Relaxed structures: R-3m CuGaO2(01-12) on P42/mnm TiO2(100)

3 cells of CuGaO2(01-12) on 4 of TiO2(100), with [01-1-1] along [001]; the film is strained by +3.3% and −1.0% in the plane and −0.5% along its normal. The learned potential PET-MAD placed the film on the substrate, for up to three pairs of terminations. DFT then relaxed up to 6 Å on each side of the interface, with the rest of the substrate held and the rest of the film rigid, and the same atoms of each slab alone.

The interface (27 Cu, 27 Ga, 118 O and 32 Ti atoms), relaxed in r2SCAN+rVV10:
204
Lattice="5.9148 0 0 0 9.175 0 0 0 53.76" pbc="T T F"
O 2.956 1.715 6.985
O 5.913 1.715 6.985
O 2.956 6.302 6.985
O 5.913 6.302 6.985
Ti 1.475 2.211 7.96
Ti 4.433 2.211 7.96
Ti 1.475 6.798 7.96
Ti 4.433 6.798 7.96
O 0.003 3.413 8.742
O 2.96 3.413 8.742
O 0.003 8 8.742
O 2.96 8 8.742
O 1.48 1.005 9.328
O 4.437 1.005 9.328
O 1.48 5.592 9.328
O 4.437 5.592 9.328
Ti 2.948 4.555 10.202
Ti 5.905 4.555 10.202
Ti 2.948 9.142 10.202
Ti 5.905 9.142 10.202
O 1.478 3.74 11.097
O 4.436 3.74 11.097
O 1.478 8.327 11.097
O 4.436 8.327 11.097
O 0.001 1.45 11.611
O 2.958 1.45 11.611
O 0.001 6.037 11.611
O 2.958 6.037 11.611
Ti 1.479 2.294 12.515
Ti 4.436 2.294 12.515
Ti 1.479 6.881 12.515
Ti 4.436 6.881 12.515
O 0 3.192 13.413
O 2.957 3.192 13.413
O 0 7.779 13.413
O 2.957 7.779 13.413
O 1.479 0.898 13.911
O 4.436 0.898 13.911
O 1.479 5.485 13.911
O 4.436 5.485 13.911
Ti 0 0 14.809
Ti 2.957 0 14.809
Ti 0 4.588 14.809
Ti 2.957 4.588 14.809
O 1.479 3.689 15.707
O 4.436 3.689 15.707
O 1.479 8.277 15.707
O 4.436 8.277 15.707
O 0 1.396 16.205
O 2.957 1.396 16.205
O 0 5.983 16.205
O 2.957 5.983 16.205
Ti 1.479 2.294 17.103
Ti 4.436 2.294 17.103
Ti 1.479 6.881 17.103
Ti 4.436 6.881 17.103
O 0 3.192 18
O 2.957 3.192 18
O 0 7.779 18
O 2.957 7.779 18
O 1.479 0.898 18.498
O 4.436 0.898 18.498
O 1.479 5.485 18.498
O 4.436 5.485 18.498
Ti 0 0 19.396
Ti 2.957 0 19.396
Ti 0 4.588 19.396
Ti 2.957 4.588 19.396
O 4.443 8.297 20.23
O 1.469 3.684 20.318
O 4.447 3.711 20.316
O 1.466 8.299 20.251
O 0.016 6.033 20.756
O 2.94 5.982 20.803
O 2.947 1.361 20.903
O 5.912 1.404 20.909
Ti 1.484 6.883 21.599
Ti 1.535 2.229 21.697
Ti 4.511 6.918 21.684
Ti 4.564 2.333 21.898
O 2.968 7.933 22.375
O 5.905 7.915 22.519
O 2.955 3.271 22.567
O 5.889 3.32 22.724
O 4.463 5.716 23.074
O 1.411 5.758 23.141
O 1.457 1.045 23.305
O 4.458 1.071 23.356
Ti 2.928 4.665 23.724
Ti 2.972 9.011 23.806
Ti 0.099 9.039 24.134
Ti 0.056 4.755 24.183
O 1.602 8.156 24.71
O 4.318 8.102 24.76
O 1.601 4.096 24.888
O 4.24 4.229 24.935
O 5.829 6 25.995
O 5.884 0.218 26.133
O 5.839 3.022 26.446
Ga 4.668 7.616 26.577
Cu 1.643 6.144 26.718
Ga 4.685 4.535 26.779
Cu 1.698 0.229 26.862
Ga 4.785 1.578 26.9
Cu 1.673 2.99 26.919
O 3.517 0.074 27.219
O 3.458 6.138 27.169
O 3.459 3.023 27.328
O 5.147 7.651 28.505
O 5.107 4.639 28.675
O 5.144 1.519 28.775
Ga 3.931 6.151 29.124
Cu 1 7.653 29.056
Cu 1.003 1.532 29.222
Ga 3.923 3.083 29.208
Cu 0.971 4.635 29.171
Ga 3.955 9.167 29.154
O 2.764 1.532 29.718
O 2.737 4.621 29.694
O 2.755 7.664 29.656
O 4.416 6.153 31.05
O 4.413 3.09 31.09
O 4.418 9.167 31.068
Cu 0.268 0.018 31.594
Ga 3.225 1.547 31.597
Cu 0.268 3.077 31.594
Ga 3.225 4.606 31.597
Cu 0.268 6.135 31.594
Ga 3.225 7.664 31.597
O 2.033 0.011 32.129
O 2.033 3.07 32.129
O 2.033 6.128 32.129
O 3.69 1.557 33.509
O 3.69 4.616 33.509
O 3.69 7.674 33.509
Ga 2.5 0.018 34.039
Cu 5.457 1.548 34.037
Ga 2.5 3.076 34.039
Cu 5.457 4.606 34.037
Ga 2.5 6.135 34.039
Cu 5.457 7.664 34.037
O 1.308 1.54 34.571
O 1.308 4.599 34.571
O 1.308 7.657 34.571
O 2.965 0.028 35.951
O 2.965 3.086 35.951
O 2.965 6.145 35.951
Cu 4.732 0.018 36.48
Ga 1.774 1.547 36.482
Cu 4.732 3.077 36.48
Ga 1.774 4.606 36.482
Cu 4.732 6.135 36.48
Ga 1.774 7.664 36.482
O 0.582 0.011 37.014
O 0.582 3.07 37.014
O 0.582 6.128 37.014
O 2.24 1.557 38.394
O 2.24 4.616 38.394
O 2.24 7.674 38.394
Ga 1.049 0.018 38.925
Cu 4.007 1.548 38.922
Ga 1.049 3.076 38.925
Cu 4.007 4.606 38.922
Ga 1.049 6.135 38.925
Cu 4.007 7.664 38.922
O 5.771 1.54 39.457
O 5.771 4.599 39.457
O 5.771 7.657 39.457
O 1.514 0.028 40.837
O 1.514 3.086 40.837
O 1.514 6.145 40.837
Cu 3.281 0.018 41.365
Ga 0.323 1.547 41.368
Cu 3.281 3.077 41.365
Ga 0.323 4.606 41.368
Cu 3.281 6.135 41.365
Ga 0.323 7.664 41.368
O 5.046 0.011 41.9
O 5.046 3.07 41.9
O 5.046 6.128 41.9
O 0.799 1.544 43.271
O 0.799 4.602 43.271
O 0.799 7.66 43.271
Cu 2.569 1.54 43.747
Cu 2.569 4.599 43.747
Cu 2.569 7.657 43.747
Ga 5.547 0.015 43.819
Ga 5.547 3.073 43.819
Ga 5.547 6.131 43.819
O 4.335 1.543 44.259
O 4.335 4.601 44.259
O 4.335 7.66 44.259
O 0.03 0.011 45.771
O 0.03 3.069 45.771
O 0.03 6.127 45.771
Cu 1.849 0.013 46.166
Ga 4.582 1.547 46.162
Cu 1.849 3.071 46.166
Ga 4.582 4.605 46.162
Cu 1.849 6.13 46.166
Ga 4.582 7.663 46.162
O 3.607 0.017 46.751
O 3.607 3.076 46.751
O 3.607 6.134 46.751

The strained slab of R-3m CuGaO2(01-12) alone (27 Cu, 27 Ga and 54 O atoms), relaxed in r2SCAN+rVV10:
108
Lattice="5.9148 0 0 0 9.175 0 0 0 33.6" pbc="T T F"
O 5.831 0.049 6.543
O 5.831 3.107 6.543
O 5.831 6.165 6.543
Cu 1.674 0.048 7.117
Ga 4.853 1.577 7.122
Cu 1.674 3.107 7.117
Ga 4.853 4.636 7.122
Cu 1.674 6.165 7.117
Ga 4.853 7.694 7.122
O 3.488 0.047 7.508
O 3.488 3.106 7.508
O 3.488 6.164 7.508
O 5.103 1.577 9.02
O 5.103 4.636 9.02
O 5.103 7.694 9.02
Ga 3.891 0.048 9.467
Cu 0.952 1.577 9.534
Ga 3.891 3.106 9.467
Cu 0.952 4.635 9.534
Ga 3.891 6.165 9.467
Cu 0.952 7.694 9.534
O 2.723 1.577 10.003
O 2.723 4.635 10.003
O 2.723 7.693 10.003
O 4.385 0.049 11.384
O 4.385 3.107 11.384
O 4.385 6.166 11.384
Cu 0.243 0.048 11.909
Ga 3.2 1.576 11.912
Cu 0.243 3.106 11.909
Ga 3.2 4.635 11.912
Cu 0.243 6.164 11.909
Ga 3.2 7.693 11.912
O 2.008 0.04 12.444
O 2.008 3.099 12.444
O 2.008 6.157 12.444
O 3.665 1.587 13.824
O 3.665 4.645 13.824
O 3.665 7.703 13.824
Ga 2.474 0.047 14.354
Cu 5.432 1.577 14.352
Ga 2.474 3.106 14.354
Cu 5.432 4.635 14.352
Ga 2.474 6.164 14.354
Cu 5.432 7.694 14.352
O 1.282 1.57 14.887
O 1.282 4.628 14.887
O 1.282 7.686 14.887
O 2.94 0.057 16.267
O 2.94 3.116 16.267
O 2.94 6.174 16.267
Cu 4.707 0.048 16.795
Ga 1.749 1.576 16.797
Cu 4.707 3.106 16.795
Ga 1.749 4.635 16.797
Cu 4.707 6.164 16.795
Ga 1.749 7.693 16.797
O 0.557 0.04 17.329
O 0.557 3.099 17.329
O 0.557 6.157 17.329
O 2.214 1.587 18.709
O 2.214 4.645 18.709
O 2.214 7.703 18.709
Ga 1.023 0.047 19.24
Cu 3.981 1.577 19.238
Ga 1.023 3.106 19.24
Cu 3.981 4.635 19.238
Ga 1.023 6.164 19.24
Cu 3.981 7.694 19.238
O 5.746 1.57 19.772
O 5.746 4.628 19.772
O 5.746 7.686 19.772
O 1.489 0.057 21.152
O 1.489 3.116 21.152
O 1.489 6.174 21.152
Cu 3.256 0.048 21.68
Ga 0.298 1.576 21.683
Cu 3.256 3.106 21.68
Ga 0.298 4.635 21.683
Cu 3.256 6.164 21.68
Ga 0.298 7.693 21.683
O 5.021 0.04 22.215
O 5.021 3.099 22.215
O 5.021 6.157 22.215
O 0.774 1.573 23.586
O 0.774 4.631 23.586
O 0.774 7.689 23.586
Ga 5.522 0.044 24.134
Cu 2.544 1.57 24.062
Ga 5.522 3.102 24.134
Cu 2.544 4.628 24.062
Ga 5.522 6.161 24.134
Cu 2.544 7.686 24.062
O 4.309 1.572 24.574
O 4.309 4.631 24.574
O 4.309 7.689 24.574
O 0.005 0.04 26.086
O 0.005 3.098 26.086
O 0.005 6.157 26.086
Cu 1.823 0.042 26.481
Ga 4.556 1.576 26.477
Cu 1.823 3.1 26.481
Ga 4.556 4.634 26.477
Cu 1.823 6.159 26.481
Ga 4.556 7.692 26.477
O 3.582 0.047 27.066
O 3.582 3.105 27.066
O 3.582 6.163 27.066
